Relaxed structures from a DFT study of Ge on Zr's site next to N on O's site in ZrO2 (P21/c); at a 4-fold site of O

They can include metastable forms, forms that only their symmetry keeps from distorting, and reference structures, such as a clean host or a free molecule. Many lattices were held, and may come from another functional. Learned potentials proposed many of the starting structures, and made any amorphous part.

A supercell with the defect (1 Ge, 1 N, 47 O and 23 Zr atoms, charge -1), relaxed in r2SCAN:
72
Lattice="-6.0151 5.2249 5.2704 -6.0151 -5.2249 5.2704 3.43 0 10.5114" pbc="T T T"
O -3.464 0.922 3.449
Zr -1.76 -0.214 3.746
Zr -4.673 -2.85 4.142
Zr -4.665 2.406 4.2
O -2.955 -1.718 4.447
O -1.147 1.301 5.16
O -5.767 -1.272 5.386
O -0.611 -1.247 5.373
O -5.802 3.954 5.437
O -3.91 -3.514 6.069
O -3.937 1.801 6.135
Zr -2.183 -2.379 6.349
Zr -2.173 2.891 6.452
Zr -5.108 0.231 6.787
Zr 0.028 0.23 6.807
O -3.396 -0.875 7.072
O -6.685 -3.876 7.769
O -6.684 1.349 7.762
O -1.571 1.344 7.788
O -6.211 -1.323 8.02
O -1.073 -1.323 8.012
O -6.197 3.891 8.028
O -4.464 -4.346 8.735
O -9.497 0.908 8.676
O -4.342 0.907 8.694
O 0.784 0.895 8.683
Zr -7.797 -0.191 8.995
Zr -2.628 -0.244 9.003
Zr 2.469 -0.233 9.011
Zr -5.602 -2.784 9.446
Zr -5.51 2.409 9.413
O -3.847 -1.743 9.691
O -9.023 -1.625 9.849
O -3.73 3.622 9.754
O -1.967 1.197 10.412
O -7.086 1.299 10.352
O -6.651 -1.251 10.637
O -1.493 -1.348 10.632
O -4.828 -3.478 11.335
O 0.442 1.627 11.297
O -4.748 1.739 11.273
Zr -3.059 -2.455 11.596
Zr -3.03 2.832 11.67
Zr -0.817 0.199 12.028
Zr -11.155 0.228 12.054
Zr -5.963 0.215 12.059
O -4.197 -0.891 12.316
O 0.893 -0.92 12.369
O -4.269 4.333 12.371
O -9.321 -0.757 12.578
O -7.456 1.412 12.923
O -2.401 -3.894 13.014
O -2.355 1.333 13.037
O -6.956 -1.371 13.245
O -1.888 -1.359 13.267
O -1.957 3.887 13.349
O -5.149 0.896 13.915
Zr -3.465 -0.241 14.233
Ge -8.994 -0.087 14.335
Zr -6.473 2.284 14.642
Zr -6.45 -2.795 14.689
O -4.67 -1.727 14.977
O -4.709 3.478 14.996
N -8.051 0.994 15.519
O -2.809 -3.96 15.651
O -2.806 1.264 15.653
O -7.351 -1.534 16.122
O -5.693 1.677 16.562
Zr -3.934 -2.392 16.866
Zr -3.972 2.811 16.874
Zr -6.887 0.146 17.261
O -5.116 -0.925 17.642

A supercell with the defect (1 Ge, 1 N, 47 O and 23 Zr atoms, charge -1), relaxed in HSE06:
72
Lattice="-6.0151 5.2249 5.2704 -6.0151 -5.2249 5.2704 3.43 0 10.5114" pbc="T T T"
O -3.453 0.938 3.435
Zr -1.763 -0.213 3.748
Zr -4.668 -2.849 4.144
Zr -4.658 2.405 4.209
O -2.964 -1.702 4.466
O -1.135 1.306 5.157
O -5.778 -1.273 5.396
O -0.625 -1.244 5.383
O -5.813 3.955 5.45
O -3.897 -3.532 6.056
O -3.923 1.787 6.122
Zr -2.185 -2.373 6.349
Zr -5.104 0.235 6.792
Zr 0.034 0.233 6.813
O -3.408 -0.892 7.094
O -6.675 -3.875 7.761
O -6.677 1.349 7.753
O -1.561 1.338 7.787
O -6.226 -1.32 8.026
O -1.084 -1.313 8.022
O -6.206 3.894 8.04
O -4.469 -4.329 8.727
O -9.489 0.925 8.658
O -4.335 0.925 8.678
O 0.799 0.908 8.668
Zr -7.807 -0.191 8.993
Zr -2.631 -0.243 9.003
Zr 2.47 -0.236 9.01
Zr -5.516 2.401 9.417
Zr -5.605 -2.775 9.454
O -3.86 -1.724 9.713
O -3.758 3.641 9.788
O -9.034 -1.605 9.875
O -7.077 1.299 10.34
O -1.953 1.194 10.406
O -1.504 -1.351 10.64
O -6.661 -1.248 10.635
O -4.818 -3.492 11.321
O 0.45 1.615 11.283
O -4.734 1.721 11.256
Zr -3.063 -2.45 11.595
Zr -8.181 -2.329 11.728
Zr -3.032 2.827 11.674
Zr -0.813 0.203 12.031
Zr -11.15 0.232 12.057
Zr -5.951 0.213 12.062
O -4.192 -0.899 12.334
O 0.884 -0.933 12.388
O -4.277 4.316 12.392
O -9.313 -0.762 12.619
O -7.409 1.437 12.901
O -2.388 -3.895 13.003
O -2.343 1.33 13.033
O -6.923 -1.4 13.22
O -1.893 -1.358 13.279
O -1.966 3.884 13.357
O -5.136 0.903 13.905
Zr -3.464 -0.243 14.235
Ge -9.034 -0.085 14.365
Zr -6.467 2.282 14.637
Zr -6.442 -2.798 14.69
O -4.675 -1.714 14.997
O -4.714 3.491 15.014
N -8.046 0.991 15.5
O -2.794 -3.96 15.645
O -2.79 1.265 15.649
O -7.365 -1.538 16.124
O -5.687 1.661 16.542
Zr -3.94 -2.389 16.866
Zr -3.98 2.815 16.875
Zr -6.886 0.147 17.256
O -5.132 -0.944 17.661

A supercell with the defect (1 Ge, 1 N, 47 O and 23 Zr atoms, charge -1), relaxed in PBEsol:
72
Lattice="-6.0151 5.2249 5.2704 -6.0151 -5.2249 5.2704 3.43 0 10.5114" pbc="T T T"
O -3.462 0.92 3.442
Zr -1.759 -0.223 3.746
Zr -4.676 -2.858 4.142
Zr -4.669 2.396 4.197
O -2.96 -1.717 4.45
O -1.141 1.296 5.16
O -5.772 -1.272 5.386
O -0.616 -1.249 5.374
O -5.805 3.954 5.435
O -3.91 -3.514 6.062
O -3.932 1.791 6.124
Zr -2.184 -2.372 6.348
Zr -5.112 0.236 6.788
Zr 0.027 0.237 6.806
O -3.401 -0.879 7.077
O -6.684 -3.875 7.769
O -6.681 1.35 7.764
O -1.565 1.349 7.786
O -6.213 -1.326 8.022
O -1.075 -1.324 8.011
O -6.203 3.889 8.028
O -4.453 -4.342 8.721
O -9.491 0.907 8.676
O -4.336 0.91 8.687
O 0.787 0.901 8.679
Zr -2.626 -0.251 9.002
Zr -7.794 -0.2 8.996
Zr 2.469 -0.24 9.011
Zr -5.6 -2.796 9.446
Zr -5.509 2.402 9.415
O -3.852 -1.737 9.699
O -9.021 -1.635 9.841
O -3.732 3.617 9.756
O -1.965 1.199 10.41
O -7.082 1.294 10.355
O -6.652 -1.256 10.645
O -1.495 -1.343 10.63
O -4.817 -3.488 11.326
O 0.441 1.631 11.294
O -4.743 1.734 11.27
Zr -3.054 -2.45 11.594
Zr -8.191 -2.332 11.715
Zr -3.027 2.841 11.668
Zr -0.82 0.207 12.028
Zr -11.163 0.236 12.05
Zr -5.964 0.222 12.059
O -4.21 -0.902 12.326
O 0.889 -0.92 12.371
O -4.274 4.329 12.376
O -9.34 -0.769 12.556
O -7.458 1.413 12.926
O -2.397 -3.893 13.016
O -2.355 1.333 13.036
O -6.988 -1.355 13.26
O -1.893 -1.361 13.265
O -1.961 3.885 13.35
O -5.147 0.897 13.912
Zr -3.465 -0.25 14.233
Ge -8.969 -0.095 14.318
Zr -6.47 2.282 14.645
Zr -6.456 -2.799 14.69
O -4.678 -1.725 14.981
O -4.712 3.481 15.003
N -8.041 1 15.525
O -2.811 -3.961 15.649
O -2.806 1.261 15.654
O -7.351 -1.528 16.125
O -5.69 1.68 16.562
Zr -3.935 -2.386 16.866
Zr -3.967 2.818 16.877
Zr -6.887 0.154 17.266
O -5.117 -0.923 17.643

A supercell with the defect (1 Ge, 1 N, 47 O and 23 Zr atoms, charge -1), relaxed in RPBE:
72
Lattice="-6.0151 5.2249 5.2704 -6.0151 -5.2249 5.2704 3.43 0 10.5114" pbc="T T T"
O -3.495 0.886 3.458
Zr -1.767 -0.223 3.742
Zr -4.684 -2.859 4.137
Zr -4.692 2.392 4.174
O -2.951 -1.741 4.42
O -1.147 1.276 5.154
O -5.769 -1.275 5.376
O -0.602 -1.259 5.362
O -5.793 3.948 5.416
O -3.938 -3.478 6.071
O -3.958 1.79 6.119
Zr -2.194 -2.382 6.339
Zr -2.221 2.88 6.424
Zr -5.126 0.223 6.782
Zr 0.022 0.228 6.796
O -3.381 -0.849 7.041
O -6.692 -3.875 7.784
O -6.685 1.354 7.771
O -1.554 1.387 7.777
O -6.186 -1.335 8.035
O -1.068 -1.34 7.997
O -6.198 3.892 8.017
O -4.382 -4.358 8.703
O -9.503 0.878 8.711
O -4.339 0.896 8.697
O 0.767 0.887 8.694
Zr -7.785 -0.208 9.005
Zr -2.628 -0.25 8.993
Zr 2.463 -0.239 9.01
Zr -5.566 -2.84 9.433
Zr -5.486 2.426 9.398
O -3.834 -1.747 9.676
O -3.684 3.596 9.689
O -8.993 -1.698 9.763
O -1.977 1.197 10.404
O -7.087 1.289 10.365
O -1.485 -1.337 10.625
O -6.648 -1.275 10.695
O -4.819 -3.49 11.334
O 0.428 1.646 11.314
O -4.761 1.748 11.284
Zr -3.044 -2.475 11.584
Zr -3.034 2.859 11.646
Zr -11.166 0.233 12.044
Zr -5.968 0.241 12.046
Zr -0.829 0.2 12.026
O -4.251 -0.917 12.315
O 0.897 -0.9 12.342
O -4.272 4.342 12.349
O -9.39 -0.788 12.427
O -2.412 -3.894 13.027
O -2.386 1.336 13.024
O -7.548 1.374 12.952
O -1.902 -1.362 13.249
O -1.959 3.888 13.339
O -7.174 -1.238 13.405
O -5.175 0.897 13.916
Zr -3.484 -0.25 14.223
Ge -8.804 -0.124 14.208
Zr -6.463 -2.799 14.706
Zr -6.486 2.287 14.663
O -4.684 -1.737 14.959
O -4.709 3.471 14.983
N -8.033 1.007 15.552
O -2.836 1.252 15.65
O -2.836 -3.961 15.65
O -7.328 -1.528 16.141
O -5.694 1.706 16.592
Zr -3.933 -2.387 16.872
Zr -3.964 2.817 16.874
Zr -6.885 0.158 17.266
O -5.077 -0.883 17.607
